Relaxed surfaces of Y3IrO6 (R-3)

Miller indices refer to the conventional cell with roughly a = 9.6 Å, c = 10.6 Å. A slab's termination, or an adsorbate's site, needn't be the most stable one. Unless it was free, the lattice is the bulk crystal's, which may come from another functional.

A (21-34) slab (12 Ir, 72 O and 36 Y atoms), relaxed in r2SCAN:
120
Lattice="6.5014 0 0 1.375 21.1568 0 0 0 25.7627" pbc="T T F"
O 4.244 17.442 7.618
O 5.813 19.817 7.643
O 5.674 11.685 7.78
O 5.309 2.921 7.935
O 0.587 6.436 7.893
O 4.335 7.703 7.886
Y 4.299 9.875 7.941
O 2.323 14.052 7.936
O 2.505 0.664 7.967
O 2.23 9.318 8.01
Ir 6.168 17.897 8.035
Y 3.648 19.655 8.005
Y 6.746 13.577 8.11
Y 2.43 16.312 8.148
Y 4.741 0.844 8.225
Y 0.58 4.274 8.242
O 2.751 5.191 8.256
Ir 2.45 7.199 8.338
O 6.646 15.805 8.339
O 1.703 18.416 8.378
Y 3.831 3.798 9.434
Y 5.752 7.155 9.431
O 6.318 0.286 9.706
O 1.624 2.996 9.694
O 3.581 11.151 9.663
O 5.738 9.602 9.822
Ir 1.829 0.945 9.923
O 5.747 4.968 9.895
Y 1.554 9.991 9.906
Ir 5.536 11.684 9.865
Y 3.099 13.37 9.864
O 5.311 13.71 9.859
O 1.334 7.72 9.959
O 1.028 12.341 10.029
O 3.221 15.719 10.046
O 5.979 18.017 10.02
O 3.827 1.561 10.126
O 3.498 19.976 10.148
Y 5.489 15.882 10.313
Y 1.304 19.306 10.399
O 3.171 4.784 11.447
O 4.742 7.363 11.573
Y 5.348 1.132 11.67
Y 2.486 6.973 11.67
Y 4.517 18.838 11.738
Y 1.232 3.65 11.837
Ir 5.123 5.325 11.834
O 2.546 9.371 11.792
O 7.087 15.361 11.771
O 1.086 1.349 11.891
O 5.279 11.771 11.936
O 2.322 18.055 11.936
Y 4.765 9.564 11.994
Ir 2.579 15.984 12.025
O 6.423 20.069 11.983
O 2.79 13.826 12.051
O 5.494 3.331 12.17
O 0.603 5.812 12.218
Y 7.08 13.136 12.229
O 4.586 16.636 12.271
O 6.354 9.067 13.492
Y 3.86 12.566 13.534
O 3.836 19.89 13.545
O 4.072 1.215 13.593
Ir 1.86 9.718 13.738
O 1.649 11.876 13.711
O 4.517 5.633 13.78
O 2.117 7.647 13.826
O 5.661 13.931 13.827
Y 6.175 16.138 13.769
Y 1.832 0.895 13.926
O 1.978 3.196 13.871
Ir 5.817 20.377 13.929
Y 6.423 6.864 14.025
O 3.854 10.342 13.992
O 1.892 16.331 13.971
Y 4.217 3.414 14.093
Y 1.953 18.729 14.092
O 6.198 18.339 14.19
O 7.769 20.918 14.316
Y 3.135 6.396 15.363
Y 5.451 9.82 15.45
O 5.738 2.984 15.636
O 0.941 5.726 15.615
O 4.962 7.685 15.743
O 1.218 9.983 15.716
O 3.411 13.361 15.734
Ir 1.235 3.601 15.84
O 3.104 17.982 15.803
O 5.629 11.992 15.904
Y 1.34 12.332 15.899
Ir 5.404 14.018 15.897
Y 2.885 15.711 15.857
O 5.203 16.1 15.941
O 5.193 20.734 15.867
O 1.439 1.549 16.069
O 3.248 4.259 16.057
O 7.359 14.551 16.1
Y 5.734 0.747 16.329
Y 5.188 18.547 16.331
O 2.736 7.286 17.385
O 4.294 9.897 17.424
Ir 1.989 18.503 17.425
Y 2.483 0.271 17.52
Y 4.824 3.701 17.538
O 1.688 20.511 17.507
Y 2.009 9.39 17.615
Ir 4.772 7.805 17.728
Y 4.195 12.125 17.653
O 4.256 1.624 17.828
O 0.559 3.881 17.796
Y 0.791 6.047 17.758
O 2.116 11.65 17.827
Y 6.642 15.827 17.822
O 2.209 16.384 17.753
O 6.606 17.999 17.877
O 3.852 19.266 17.869
O 5.267 14.017 17.983
O 5.127 5.885 18.12
O 6.697 8.26 18.145
